Relaxed point defects in Hg3CdSe4 (Pmn21)

Each is one defect in a periodic cell, named by the atoms that it adds and removes. Nearby atoms may have rearranged, and its site needn't be the most stable one. Unless it was free, the lattice is the bulk crystal's, which may come from another functional.

One interstitial Cu atom (Cd12CuHg36Se48, charge +1), relaxed in r2SCAN:
97
Lattice="8.7254 7.5554 -7.1371 -8.7254 7.5554 -7.1371 0 15.1108 7.1371" pbc="T T T"
Cd -0.006 13.874 -10.68
Cd -0.037 21.463 -10.695
Se -2.191 12.64 -9.817
Se 2.17 12.63 -9.796
Se 0.001 16.388 -9.812
Se 0.008 23.939 -9.774
Hg 2.201 19.827 -7.477
Hg -0.01 16.286 -7.153
Cd -4.367 8.818 -7.142
Cd 4.354 8.843 -7.114
Hg -0.011 8.852 -7.122
Hg -6.56 12.599 -7.131
Hg -2.198 12.58 -7.145
Hg 2.181 12.576 -7.121
Hg 6.546 12.581 -7.138
Cd 4.333 16.334 -7.114
Cd -4.372 16.395 -7.128
Hg -2.184 20.083 -7.084
Hg 0.03 23.845 -7.096
Se -6.557 10.063 -6.299
Se -4.368 13.884 -6.262
Se -2.212 10.076 -6.227
Se 2.183 10.064 -6.22
Se 6.533 10.076 -6.229
Se -0.013 13.812 -6.195
Se 4.364 13.844 -6.226
Se -2.171 17.589 -6.218
Se 2.166 17.552 -6.185
Se -2.168 25.143 -6.242
Se 2.174 25.197 -6.238
Se -0.01 28.963 -6.208
Se 0.11 21.354 -6.148
Cu 2.296 20.929 -5.021
Hg -4.374 6.344 -3.562
Cd -0.003 6.329 -3.576
Hg 4.353 6.366 -3.575
Hg -6.529 10.015 -3.643
Hg -2.173 10.126 -3.55
Hg 6.558 10.151 -3.554
Hg 4.358 13.889 -3.56
Hg -4.275 13.979 -3.604
Hg -6.55 17.666 -3.575
Hg -4.408 21.471 -3.577
Hg -2.192 25.242 -3.567
Hg 2.153 25.236 -3.579
Hg 2.196 10.124 -3.541
Cd -0.005 13.848 -3.535
Hg -2.161 17.646 -3.54
Hg 6.54 17.599 -3.547
Hg 2.179 17.75 -3.462
Hg 4.548 21.558 -3.495
Cd -0.13 21.468 -3.447
Se -6.529 12.618 -2.862
Se -2.176 5.093 -2.673
Se 2.171 5.087 -2.686
Se 0.004 8.833 -2.685
Se 2.178 12.633 -2.651
Se 0.016 16.371 -2.691
Se 6.567 20.135 -2.66
Se -6.567 20.177 -2.669
Se -2.247 20.158 -2.654
Se 2.157 20.263 -2.671
Se -4.368 23.97 -2.663
Se -0.017 23.972 -2.654
Se -4.357 8.851 -2.631
Se 4.38 8.866 -2.648
Se -2.188 12.633 -2.627
Se 6.554 12.652 -2.624
Se -4.37 16.426 -2.618
Se 4.336 16.403 -2.65
Se 4.36 24.024 -2.635
Hg -0.04 1.234 -0.024
Hg 0.001 8.791 -0.022
Hg -2.094 12.494 0.05
Hg 2.2 12.599 0.025
Cd -4.41 16.349 0.045
Hg -0.053 16.374 -0.036
Cd 4.373 16.39 0
Hg -2.223 20.093 0.019
Hg 6.569 20.091 0.031
Hg -6.547 20.165 0.007
Hg 2.177 20.169 0.251
Se -0.011 6.3 0.923
Se -2.207 10.013 0.917
Se 2.173 10.076 0.895
Se -4.397 13.831 0.882
Se 0.001 13.871 0.927
Se 4.393 13.885 0.891
Se -2.221 17.596 0.912
Se 2.17 17.608 0.863
Se -4.369 21.433 0.902
Se -0.048 21.423 0.893
Se 4.398 21.438 0.874
Cd -0.009 13.871 3.587
Hg -2.144 17.698 3.587
Hg 2.186 17.685 3.555
Se 0.006 16.38 4.444

One interstitial Cu atom (Cd12CuHg36Se48, charge +2, atomic moments summing to 0.8 μB), relaxed in r2SCAN:
97
Lattice="8.7254 7.5554 -7.1371 -8.7254 7.5554 -7.1371 0 15.1108 7.1371" pbc="T T T"
Cd -0.003 13.878 -10.669
Cd -0.032 21.464 -10.694
Se -2.185 12.647 -9.805
Se 2.178 12.649 -9.786
Se 0.013 16.389 -9.807
Se 0.02 23.943 -9.772
Hg 2.184 19.765 -7.495
Hg -0.022 16.259 -7.156
Cd -4.369 8.816 -7.134
Cd 4.357 8.848 -7.106
Hg -0.015 8.866 -7.1
Hg -6.558 12.593 -7.13
Hg -2.204 12.572 -7.132
Hg 2.181 12.57 -7.114
Hg 6.545 12.568 -7.125
Cd 4.332 16.322 -7.114
Cd -4.371 16.391 -7.129
Hg -2.219 20.057 -7.097
Hg 0.034 23.875 -7.095
Se -6.554 10.065 -6.298
Se -4.371 13.886 -6.259
Se -2.217 10.075 -6.217
Se 2.186 10.066 -6.21
Se 6.54 10.069 -6.222
Se -0.013 13.801 -6.185
Se 4.366 13.837 -6.22
Se 2.162 17.536 -6.167
Se -2.164 17.586 -6.211
Se 0.114 21.368 -6.161
Se -2.167 25.144 -6.228
Se 2.178 25.212 -6.227
Se -0.009 28.967 -6.198
Cu 2.252 20.92 -5.008
Cd -0.003 6.334 -3.563
Hg -6.52 10.018 -3.645
Hg 4.363 13.888 -3.554
Hg -4.269 13.975 -3.605
Hg -6.541 17.681 -3.564
Hg -4.399 21.477 -3.554
Hg 2.159 25.265 -3.559
Hg -4.361 6.35 -3.549
Hg 4.361 6.374 -3.549
Hg -2.167 10.121 -3.543
Hg 2.194 10.133 -3.533
Hg 6.568 10.14 -3.547
Cd -0.004 13.854 -3.526
Hg -2.174 17.647 -3.534
Hg 6.559 17.61 -3.55
Cd -0.147 21.497 -3.457
Hg 4.576 21.576 -3.479
Hg -2.184 25.255 -3.549
Hg 2.179 17.727 -3.435
Se -6.524 12.621 -2.862
Se -2.17 5.096 -2.661
Se 2.177 5.089 -2.684
Se 0.011 8.836 -2.68
Se 0.007 16.371 -2.672
Se -6.557 20.185 -2.659
Se 2.169 20.259 -2.686
Se -4.356 23.972 -2.654
Se -4.35 8.853 -2.627
Se 4.383 8.874 -2.645
Se -2.186 12.632 -2.624
Se 2.182 12.638 -2.642
Se 6.562 12.646 -2.623
Se -4.37 16.423 -2.609
Se 4.357 16.4 -2.643
Se 6.588 20.135 -2.643
Se -2.237 20.157 -2.64
Se -0.008 23.99 -2.639
Se 4.367 24.044 -2.628
Hg -0.032 1.231 -0.011
Hg 0.007 8.782 -0.019
Hg -2.106 12.479 0.04
Hg 2.194 12.579 0.027
Hg -0.048 16.357 -0.009
Cd 4.378 16.375 0.011
Hg -2.236 20.096 0.045
Hg -6.549 20.17 0.02
Cd -4.413 16.347 0.053
Hg 6.572 20.095 0.059
Hg 2.171 20.167 0.324
Se -0.009 6.298 0.924
Se -2.207 10.012 0.915
Se 2.178 10.074 0.904
Se -4.439 13.83 0.905
Se -0.011 13.858 0.931
Se 4.389 13.877 0.91
Se -2.221 17.594 0.915
Se 2.176 17.596 0.887
Se -4.371 21.439 0.912
Se -0.058 21.432 0.908
Se 4.398 21.443 0.892
Cd 0.002 13.88 3.592
Hg -2.131 17.712 3.591
Hg 2.188 17.683 3.587
Se 0.009 16.382 4.456

One interstitial S atom (Cd6Hg18SSe24, charge -2), loosely relaxed in r2SCAN:
49
Lattice="0 7.5554 -7.1371 8.7254 0 -7.1371 -8.7254 -7.5554 -7.1371" pbc="T T T"
Hg 2.376 2.685 -17.657
Cd -0.055 -1.272 -17.597
Se 0.126 1.294 -16.904
Se -2.329 -2.373 -16.806
S -6.679 -0.07 -15.384
Hg 0.097 -6.534 -14.254
Cd -4.649 1.075 -14.25
Hg -0.292 1.187 -14.287
Cd 4.328 1.182 -14.259
Hg 6.396 5.098 -14.273
Hg 2.281 -2.571 -14.207
Hg -2.076 -2.651 -14.141
Se 2.077 2.396 -13.588
Se -2.071 -5.229 -13.518
Se -2.397 2.453 -13.368
Se 0.072 -1.274 -13.318
Se -4.18 -1.39 -13.198
Se 2.17 -4.93 -13.118
Se 8.493 6.067 -13.046
Hg 2.246 2.39 -10.962
Hg -2.004 -5.13 -10.867
Hg 6.499 2.833 -10.875
Hg -6.55 -5.07 -10.688
Cd 0.019 -1.249 -10.662
Hg 4.508 -1.185 -10.679
Hg -2.09 2.558 -10.711
Hg -4.292 -1.3 -10.584
Hg 4.17 6.455 -10.608
Se 2.171 4.797 -10.023
Se -4.215 -6.111 -9.859
Se -2.076 -2.593 -9.787
Se -4.26 1.25 -9.752
Se 0.039 1.252 -9.813
Se 4.417 1.326 -9.845
Se -2.067 5.086 -9.801
Se -6.534 -2.503 -9.723
Se 2.249 -2.353 -9.721
Cd 4.307 1.279 -7.196
Hg -2.078 -2.609 -7.136
Hg 0.029 1.319 -7.115
Hg 2.12 5.187 -7.124
Hg 2.112 -2.551 -7.044
Se -2.27 2.524 -6.377
Se 2.214 2.635 -6.285
Se -4.264 -1.278 -6.211
Se -0.02 -1.213 -6.169
Se 4.25 -1.191 -6.206
Cd 0.157 -1.121 -3.462
Se -0.188 1.46 -2.924

One interstitial S atom (Cd6Hg18SSe24), loosely relaxed in r2SCAN:
49
Lattice="0 7.5554 -7.1371 8.7254 0 -7.1371 -8.7254 -7.5554 -7.1371" pbc="T T T"
Cd -0.009 -1.361 -17.852
Se -2.214 -2.499 -16.968
S 0.623 0.479 -16.237
Hg 2.198 -2.496 -14.438
Hg -0.037 -6.404 -14.34
Hg -2.211 -2.544 -14.313
Cd -4.26 1.157 -14.305
Cd 4.274 1.222 -14.323
Hg 6.511 5.007 -14.32
Hg -0.206 0.813 -13.774
Se -2.27 -5.147 -13.569
Se -4.374 -1.313 -13.378
Se 2.085 2.345 -13.318
Se -2.171 2.472 -13.346
Se 0.02 -1.705 -13.089
Hg 2.182 -4.541 -11.136
Hg -2.301 -5.048 -10.97
Hg 4.516 -1.056 -10.829
Hg 6.565 2.566 -10.778
Hg 4.361 6.337 -10.802
Hg -6.508 -5.028 -10.713
Hg -4.33 -0.965 -10.706
Hg -2.294 2.548 -10.65
Hg 2.224 2.632 -10.699
Cd 0.023 -1.19 -10.442
Se -6.449 -2.514 -9.929
Se -2.262 -2.414 -9.887
Se -4.327 -6.294 -9.825
Se 2.351 -2.249 -9.772
Se -0.028 1.372 -9.82
Se 4.38 1.366 -9.794
Se -4.567 1.495 -9.838
Se -2.15 5.111 -9.845
Se 2.188 5.119 -9.779
Se -0.025 -5.038 -9.661
Hg -2.133 -2.573 -7.263
Hg 2.093 -2.793 -7.179
Cd 4.255 1.109 -7.161
Hg -0.065 1.182 -7.163
Hg 2.16 4.945 -7.115
Se -6.496 -5.116 -6.503
Se 4.283 -1.381 -6.292
Se -4.34 -1.305 -6.326
Se 0.018 -1.336 -6.255
Se 2.146 2.427 -6.251
Se -2.252 2.465 -6.301
Se -0.022 6.237 -6.207
Cd 0.033 -1.243 -3.6
Se -0.002 1.268 -2.736

One interstitial S atom (Cd6Hg18SSe24, charge +2), loosely relaxed in r2SCAN:
49
Lattice="0 7.5554 -7.1371 8.7254 0 -7.1371 -8.7254 -7.5554 -7.1371" pbc="T T T"
Cd -0.139 -1.311 -17.792
Se -2.296 -2.55 -16.962
S -0.686 0.928 -16.546
Se 1.495 1.28 -16.192
Hg 2.369 -2.618 -14.543
Hg -0.158 -6.436 -14.373
Cd 4.376 1.232 -14.389
Hg -2.259 -2.773 -14.327
Cd -4.495 1.25 -14.307
Hg 6.53 5.036 -14.222
Se 1.833 2.235 -14.013
Hg -0.958 0.696 -13.703
Se -4.339 -1.275 -13.497
Se 0.017 -1.589 -13.398
Se -2.421 2.692 -13.359
Se -2.254 -5.197 -13.318
Hg 2.627 -4.562 -11.024
Hg -4.276 -1.106 -10.876
Hg -6.487 -4.91 -10.807
Cd 0.04 -1.272 -10.771
Hg 4.51 -1.09 -10.827
Hg 6.647 2.565 -10.795
Hg -2.26 -4.915 -10.692
Hg -2.018 2.78 -10.7
Hg 4.316 6.356 -10.73
Hg 2.243 2.558 -10.072
Se -6.523 -2.372 -9.993
Se -2.159 -2.437 -9.871
Se 2.296 -2.274 -9.872
Se -0.006 1.25 -9.876
Se -4.163 1.363 -9.912
Se -4.413 -6.256 -9.82
Se 2.125 5.133 -9.786
Se -2.14 5.21 -9.763
Se 4.478 1.322 -9.747
Hg 2.184 -2.701 -7.254
Hg -2.076 -2.292 -7.248
Hg -0.078 1.188 -7.169
Cd 4.296 1.113 -7.076
Hg 2.149 5.024 -7.087
Se -6.669 -5.048 -6.348
Se -4.35 -1.246 -6.323
Se -2.237 2.48 -6.298
Se 2.138 2.466 -6.319
Se 4.277 -1.392 -6.242
Se 0.111 -1.303 -6.235
Se -0.021 6.263 -6.162
Cd 0.006 -1.156 -3.593
Se 0.06 1.335 -2.712

One interstitial S atom (Cd6Hg18SSe24, charge -1, atomic moments summing to 0.7 μB), relaxed in r2SCAN:
49
Lattice="0 7.5554 -7.1371 8.7254 0 -7.1371 -8.7254 -7.5554 -7.1371" pbc="T T T"
Hg 2.296 2.611 -17.721
Cd -0.027 -1.264 -17.622
Se 0.096 1.29 -16.879
Se -2.289 -2.378 -16.825
S -6.731 -0.188 -15.482
Hg 0.072 -6.477 -14.304
Cd -4.615 1.024 -14.348
Cd 4.29 1.191 -14.256
Hg -2.104 -2.634 -14.165
Hg 2.238 -2.577 -14.21
Hg -0.189 1.233 -14.228
Hg 6.451 5.034 -14.219
Se -2.08 -5.196 -13.45
Se -2.387 2.425 -13.394
Se 2.103 2.444 -13.441
Se 0.047 -1.284 -13.324
Se -4.241 -1.404 -13.233
Se 8.542 6.136 -13.086
Hg -1.987 -5.008 -10.79
Hg 2.228 2.363 -10.784
Hg -2.131 2.621 -10.752
Hg 6.497 2.802 -10.836
Hg -6.513 -4.999 -10.707
Cd 0.039 -1.235 -10.672
Hg 4.487 -1.197 -10.676
Hg 4.326 6.485 -10.743
Hg -4.297 -1.237 -10.61
Se 2.257 4.89 -10.007
Se -4.218 -6.105 -9.888
Se -2.09 -2.515 -9.765
Se 2.238 -2.414 -9.761
Se -4.284 1.292 -9.753
Se -0.018 1.269 -9.805
Se 4.445 1.317 -9.802
Se -2.072 5.105 -9.767
Se -6.517 -2.475 -9.732
Cd 4.349 1.283 -7.153
Hg -2.127 -2.617 -7.103
Hg 2.075 -2.551 -7.09
Hg -0.002 1.245 -7.122
Hg 2.113 5.09 -7.114
Se 4.263 -1.223 -6.279
Se -2.267 2.476 -6.33
Se 2.186 2.574 -6.289
Se -4.309 -1.283 -6.204
Se -6.549 -5.016 -6.097
Se -0.034 -1.247 -6.137
Cd 0.139 -1.123 -3.434
Se -0.141 1.485 -2.856

One interstitial S atom (Cd6Hg18SSe24, charge +1, atomic moments summing to 0.7 μB), loosely relaxed in r2SCAN:
49
Lattice="0 7.5554 -7.1371 8.7254 0 -7.1371 -8.7254 -7.5554 -7.1371" pbc="T T T"
Cd -0.043 -1.399 -17.913
Se -2.233 -2.517 -16.991
S 0.578 0.501 -16.304
Hg 2.197 -2.495 -14.425
Hg -0.065 -6.43 -14.336
Hg -2.252 -2.546 -14.342
Cd -4.334 1.196 -14.299
Cd 4.296 1.201 -14.271
Hg 6.487 4.986 -14.322
Hg -0.145 0.99 -13.662
Se -2.27 -5.122 -13.567
Se -4.399 -1.291 -13.412
Se 2.132 2.388 -13.311
Se -2.232 2.504 -13.341
Se -0.016 -1.577 -13.21
Hg 2.512 -4.616 -11.061
Hg -2.369 -4.94 -10.988
Hg -4.404 -1.061 -10.766
Hg 4.473 -1.094 -10.807
Hg 6.567 2.542 -10.783
Hg 4.361 6.329 -10.814
Hg -6.481 -5.066 -10.722
Hg 2.25 2.638 -10.661
Cd -0.008 -1.234 -10.555
Hg -2.183 2.563 -10.636
Se -6.499 -2.527 -9.918
Se -2.27 -2.424 -9.858
Se -4.303 -6.299 -9.821
Se 2.286 -2.332 -9.788
Se 0.021 1.312 -9.833
Se 4.384 1.328 -9.794
Se -4.434 1.397 -9.798
Se -2.168 5.109 -9.842
Se 2.181 5.128 -9.793
Se -0.025 -5.047 -9.659
Hg -2.128 -2.545 -7.223
Cd 4.255 1.127 -7.155
Hg -0.06 1.183 -7.175
Hg 2.087 -2.732 -7.146
Hg 2.161 4.922 -7.14
Se -6.558 -5.088 -6.426
Se 4.285 -1.366 -6.302
Se -4.357 -1.319 -6.305
Se 2.141 2.429 -6.25
Se -2.237 2.457 -6.299
Se 0.01 -1.318 -6.235
Se -0.03 6.217 -6.247
Cd 0.018 -1.225 -3.576
Se 0.01 1.286 -2.717

One interstitial Cl atom (Cd6ClHg18Se24, charge -1), loosely relaxed in r2SCAN:
49
Lattice="0 7.5554 -7.1371 8.7254 0 -7.1371 -8.7254 -7.5554 -7.1371" pbc="T T T"
Cd 0.003 -1.245 -17.766
Hg 2.31 2.647 -17.73
Se -2.237 -2.405 -16.932
Se 0.094 1.286 -16.943
Cl -6.522 0.045 -15.457
Hg -2.156 -2.509 -14.275
Hg -0.15 1.206 -14.304
Cd 4.319 1.188 -14.261
Hg 6.501 5.024 -14.252
Hg -0.045 -6.378 -14.244
Hg 2.185 -2.581 -14.217
Cd -4.493 1.17 -14.238
Se -2.211 -5.068 -13.482
Se 2.119 2.422 -13.463
Se -2.29 2.457 -13.36
Se -4.311 -1.362 -13.26
Se 0.014 -1.275 -13.321
Hg -1.997 -4.997 -10.846
Hg 2.196 2.493 -10.815
Hg 6.482 2.668 -10.777
Cd 0.027 -1.219 -10.666
Hg 4.47 -1.189 -10.689
Hg -2.136 2.54 -10.694
Hg 4.303 6.479 -10.665
Hg -6.505 -5.057 -10.63
Hg -4.31 -1.299 -10.622
Se 2.205 4.91 -9.888
Se -4.155 -6.102 -9.849
Se -2.094 -2.513 -9.767
Se 2.225 -2.398 -9.756
Se -4.313 1.253 -9.763
Se 0.013 1.267 -9.782
Se 4.355 1.302 -9.792
Se -2.114 5.068 -9.794
Se -6.549 -2.496 -9.747
Hg -2.148 -2.578 -7.108
Hg 2.144 -2.576 -7.094
Hg -0.041 1.198 -7.105
Cd 4.303 1.214 -7.139
Hg 2.183 4.956 -7.125
Se -2.257 2.483 -6.299
Se -4.339 -1.294 -6.218
Se 4.316 -1.274 -6.217
Se 2.155 2.447 -6.198
Se -6.588 -4.999 -6.076
Se -0.006 -1.299 -6.141
Se -0.055 6.187 -6.127
Cd 0.088 -1.166 -3.457
Se -0.154 1.403 -2.76

One interstitial Cl atom (Cd6ClHg18Se24, charge +1), loosely relaxed in r2SCAN:
49
Lattice="0 7.5554 -7.1371 8.7254 0 -7.1371 -8.7254 -7.5554 -7.1371" pbc="T T T"
Hg 2.413 2.639 -17.984
Cd 0.043 -1.294 -17.778
Se 0.163 1.272 -17.177
Se -2.156 -2.554 -17.007
Hg 0.556 1.355 -14.634
Hg -2.54 -2.849 -14.45
Hg -0.124 -6.501 -14.331
Cd -4.465 1.073 -14.299
Cd 4.463 1.03 -14.237
Hg 6.515 4.886 -14.162
Se -2.231 -5.206 -13.359
Se -4.477 -1.423 -13.4
Se 2.445 2.525 -13.367
Cl 0.128 -2.166 -13.313
Se -1.393 0.374 -13.28
Se -2.505 2.519 -13.139
Cd -0.14 -1.102 -10.95
Hg -4.26 -1.243 -10.756
Hg -6.443 -5.106 -10.739
Hg -2.132 -5.102 -10.681
Hg 6.611 2.45 -10.74
Hg 2.187 2.513 -10.698
Hg 4.344 6.25 -10.72
Hg 4.368 -1.262 -10.628
Hg -2.165 2.622 -10.428
Se 2.069 -2.442 -9.971
Se -6.482 -2.55 -9.913
Se -2.118 -2.558 -9.881
Se -4.3 -6.356 -9.786
Se 0.029 1.257 -9.772
Se 4.383 1.268 -9.813
Se 2.178 5.012 -9.785
Se -4.354 1.215 -9.743
Se -2.157 5.134 -9.703
Hg -6.156 -2.913 -7.372
Hg 2.27 -2.565 -7.36
Hg -2.039 -2.491 -7.246
Cd 4.346 1.129 -7.166
Hg 0.049 1.056 -7.122
Hg 2.069 4.866 -7.123
Se -6.613 -5.249 -6.311
Se -2.125 2.35 -6.259
Se 2.194 2.362 -6.251
Se -4.294 -1.469 -6.202
Se 0.108 -1.438 -6.191
Se 4.351 -1.348 -6.244
Se -0.035 6.164 -6.162
Cd 0.04 -1.281 -3.538
Se 0.058 1.228 -2.69

One interstitial Cl atom (Cd6ClHg18Se24, charge +3), relaxed in r2SCAN:
49
Lattice="0 7.5554 -7.1371 8.7254 0 -7.1371 -8.7254 -7.5554 -7.1371" pbc="T T T"
Cd -0.151 -1.271 -17.843
Se -2.293 -2.434 -16.898
Cl -0.595 1.06 -16.839
Se 2.329 1.299 -16.497
Hg 2.281 -2.524 -14.631
Hg -0.102 -6.47 -14.287
Hg -2.332 -2.659 -14.262
Se 2.121 2.15 -14.294
Cd -4.379 1.191 -14.236
Hg 6.469 4.993 -14.195
Cd 4.683 1.021 -14.06
Hg -0.532 0.864 -13.91
Se -2.275 2.627 -13.459
Se -2.252 -5.158 -13.413
Se 0.02 -1.548 -13.44
Se -4.404 -1.285 -13.376
Hg 2.135 -4.167 -11.255
Hg -2.695 -4.976 -10.864
Hg -2.07 2.911 -10.872
Hg -4.167 -1.319 -10.756
Cd -0.078 -1.148 -10.83
Hg 4.301 6.297 -10.785
Hg -6.631 -4.956 -10.743
Hg 4.505 -1.05 -10.72
Hg 6.561 2.666 -10.614
Se -6.558 -2.376 -10.056
Hg 1.986 2.528 -10.038
Se -2.067 -2.615 -9.857
Se -4.572 -6.342 -9.751
Se 2.174 -2.105 -9.824
Se -0.267 1.264 -9.758
Se 4.314 1.393 -9.799
Se 2.11 5.11 -9.772
Se -4.019 1.174 -9.658
Se -2.174 5.21 -9.723
Hg -2.085 -2.314 -7.253
Hg 2.154 -2.726 -7.242
Cd 4.306 1.119 -7.138
Hg 2.129 4.995 -7.096
Hg 0.01 1.136 -7.008
Se -6.605 -5.046 -6.462
Se 4.244 -1.383 -6.273
Se 2.187 2.46 -6.268
Se -4.363 -1.451 -6.208
Se 0.097 -1.384 -6.178
Se -0.053 6.221 -6.189
Se -2.104 2.51 -6.134
Cd -0.002 -1.15 -3.529
Se -0.05 1.327 -2.648

One interstitial Cl atom (Cd6ClHg18Se24, atomic moments summing to 0.7 μB), loosely relaxed in r2SCAN:
49
Lattice="0 7.5554 -7.1371 8.7254 0 -7.1371 -8.7254 -7.5554 -7.1371" pbc="T T T"
Cd 0.006 -1.317 -17.86
Hg 2.291 2.567 -17.9
Se -2.162 -2.544 -16.958
Se 0.042 1.201 -17.018
Hg -0.024 1.374 -14.394
Hg -2.131 -2.656 -14.27
Hg 2.149 -2.646 -14.309
Cd -4.25 1.107 -14.328
Cd 4.336 1.205 -14.253
Hg 6.572 4.991 -14.312
Hg -0.016 -6.295 -14.218
Se -2.358 -5.223 -13.487
Se 0.018 -1.138 -13.5
Se -4.317 -1.361 -13.376
Se -2.194 2.507 -13.391
Se 2.179 2.476 -13.381
Cl -0.073 -3.657 -11.956
Hg -6.535 -5.039 -10.761
Hg -2.208 -5.035 -10.717
Cd -0.002 -1.337 -10.687
Hg -4.36 -1.215 -10.698
Hg -2.119 2.488 -10.726
Hg 2.174 2.538 -10.715
Hg 6.606 2.501 -10.737
Hg 4.417 6.282 -10.739
Hg 4.425 -1.249 -10.641
Se 4.361 1.289 -9.856
Se -4.364 -6.32 -9.838
Se -6.546 -2.532 -9.848
Se 0.019 1.193 -9.837
Se -4.329 1.285 -9.771
Se -2.117 5.024 -9.838
Se 2.201 5.047 -9.819
Se -2.27 -2.483 -9.703
Se 2.256 -2.478 -9.737
Cd 4.223 1.129 -7.227
Hg -0.068 1.167 -7.171
Hg 2.157 -2.552 -7.109
Hg -2.293 -2.468 -7.078
Hg 2.197 4.981 -7.143
Se -6.39 -5.197 -6.344
Se 4.374 -1.333 -6.258
Se 2.125 2.438 -6.285
Se -2.213 2.467 -6.265
Se -4.465 -1.273 -6.178
Se -0.025 -1.32 -6.194
Se 0.017 6.244 -6.241
Cd 0.049 -1.232 -3.545
Se 0.024 1.257 -2.651

One interstitial Cl atom (Cd6ClHg18Se24, charge +2, atomic moments summing to 0.7 μB), loosely relaxed in r2SCAN:
49
Lattice="0 7.5554 -7.1371 8.7254 0 -7.1371 -8.7254 -7.5554 -7.1371" pbc="T T T"
Cd -0.119 -1.245 -17.866
Se -2.286 -2.449 -17.002
Cl -0.444 1.104 -16.854
Se 2.623 0.978 -16.573
Hg 2.175 -2.426 -14.503
Hg -2.312 -2.501 -14.369
Hg -0.073 -6.422 -14.26
Cd -4.418 1.244 -14.254
Hg 6.449 5.022 -14.201
Cd 4.462 1.142 -13.891
Hg -0.146 1.152 -13.88
Se -2.237 -5.049 -13.48
Se -4.499 -1.278 -13.477
Se 2.156 2.439 -13.452
Se -0.057 -1.394 -13.41
Se -2.278 2.564 -13.439
Hg 2.176 -4.585 -11.073
Hg -2.598 -4.997 -10.918
Hg -4.156 -1.605 -10.93
Cd -0.03 -1.186 -10.764
Hg 2.065 2.602 -10.773
Hg -2.171 2.776 -10.821
Hg 4.277 6.355 -10.799
Hg -6.668 -4.961 -10.721
Hg 4.388 -1.107 -10.58
Hg 6.534 2.574 -10.641
Se -6.575 -2.405 -9.974
Se -0.107 1.297 -9.867
Se 2.099 5.091 -9.867
Se -4.529 -6.29 -9.773
Se -2.055 -2.647 -9.799
Se 2.133 -2.357 -9.79
Se 4.266 1.395 -9.825
Se -2.206 5.141 -9.745
Se -3.776 0.909 -9.505
Hg -2.235 -2.394 -7.152
Hg -0.023 1.216 -7.206
Cd 4.297 1.244 -7.176
Hg 2.043 4.89 -7.236
Hg 2.088 -2.597 -7.129
Se -6.619 -4.979 -6.446
Se 4.259 -1.262 -6.303
Se -0.037 -1.273 -6.229
Se -2.135 2.525 -6.18
Se 2.136 2.457 -6.243
Se -0.043 6.241 -6.219
Se -4.443 -1.389 -6.123
Cd -0.049 -1.181 -3.577
Se -0.058 1.289 -2.644

One interstitial B atom (BCd6Hg18Se24, charge +3), loosely relaxed in r2SCAN:
49
Lattice="0 7.5554 -7.1371 8.7254 0 -7.1371 -8.7254 -7.5554 -7.1371" pbc="T T T"
Cd 0.044 -1.178 -17.873
Hg 2.314 2.591 -17.646
Se -2.159 -2.475 -17.187
Se 0.078 1.285 -16.922
Hg -1.801 -2.874 -14.693
Hg -0.437 -6.21 -14.539
Hg 6.032 4.731 -14.464
Hg 2.11 -1.877 -14.301
Hg -0.032 1.25 -14.265
Cd -4.162 1.366 -14.329
Cd 4.406 1.176 -14.215
Se 2.216 2.459 -13.471
Se -8.306 -1.074 -13.41
Se -2.351 -4.996 -13.302
Se -0.195 -1.285 -13.313
Se -4.898 -1.062 -13.327
Se -2.116 2.555 -13.321
B -6.599 -0.06 -13.246
Hg 2.321 2.491 -10.856
Hg 6.576 2.524 -10.887
Hg 4.307 -1.144 -10.699
Hg 4.315 6.432 -10.674
Hg -1.973 -4.913 -10.617
Cd -0.002 -1.209 -10.644
Hg -4.47 -1.111 -10.578
Hg -2.042 2.623 -10.65
Hg -6.394 -4.988 -10.548
Se -2.244 -2.403 -9.906
Se 0.109 1.311 -9.874
Se 2.191 5.036 -9.933
Se -4.212 -6.215 -9.805
Se 2.163 -2.446 -9.811
Se 4.441 1.336 -9.796
Se -2.202 5.137 -9.845
Se -6.594 -2.477 -9.742
Se -4.237 1.355 -9.739
Hg 2.15 4.47 -7.44
Hg -2.137 -2.598 -7.293
Hg 0.083 1.035 -7.277
Cd 4.295 1.21 -7.177
Hg 2.098 -2.549 -7.118
Se -2.092 2.418 -6.365
Se -4.301 -1.334 -6.218
Se -0.059 -1.341 -6.181
Se 4.301 -1.258 -6.221
Se -6.624 -5.649 -6.122
Se 2.15 2.324 -6.092
Cd 0.014 -1.224 -3.519
Se 0.036 1.314 -2.796

One interstitial B atom (BCd6Hg18Se24, charge +1), loosely relaxed in r2SCAN:
49
Lattice="0 7.5554 -7.1371 8.7254 0 -7.1371 -8.7254 -7.5554 -7.1371" pbc="T T T"
Cd 0.043 -1.204 -17.936
Hg 2.22 1.739 -17.25
Se -2.21 -2.422 -17.073
Se -0.253 1.258 -16.937
Hg 1.795 -1.018 -14.556
Hg -2.715 -2.77 -14.549
Hg 0.095 -6.224 -14.291
Cd -4.275 1.322 -14.283
Hg 6.478 4.982 -14.265
Cd 4.539 1.255 -14.15
Hg 0.005 0.927 -14.108
Se -2.309 -5.166 -13.579
Se 2.286 2.555 -13.493
Se -4.442 -1.184 -13.4
Se -2.055 2.409 -13.366
Se 0.068 -2.54 -12.967
B 1.54 -3.489 -12.192
Hg -2.098 -4.81 -10.996
Hg 4.41 -1.204 -11.011
Hg 2.289 2.608 -10.844
Hg -6.532 -4.95 -10.671
Hg -4.368 -1.32 -10.707
Cd 0.068 -1.166 -10.657
Hg 6.51 2.572 -10.679
Hg -2.082 2.729 -10.723
Hg 4.332 6.564 -10.666
Se 2.228 -2.863 -10.429
Se 4.334 1.21 -9.875
Se 0.078 1.316 -9.887
Se 2.181 5.118 -9.855
Se -4.298 -6.074 -9.771
Se -6.58 -2.418 -9.773
Se -2.126 -2.449 -9.823
Se -2.23 5.168 -9.802
Se -4.067 1.196 -9.697
Hg -2.184 -2.701 -7.204
Cd 4.215 1.177 -7.23
Hg 0.118 1.278 -7.233
Hg 2.07 5.041 -7.189
Hg 2.062 -2.454 -6.473
Se -4.399 -1.343 -6.475
Se -0.064 6.339 -6.303
Se -0.154 -1.18 -6.185
Se 4.366 -1.225 -6.225
Se -2.049 2.525 -6.217
Se 2.211 2.558 -6.229
Se -6.531 -5.199 -5.837
Cd -0.017 -1.158 -3.492
Se 0.007 1.354 -2.66
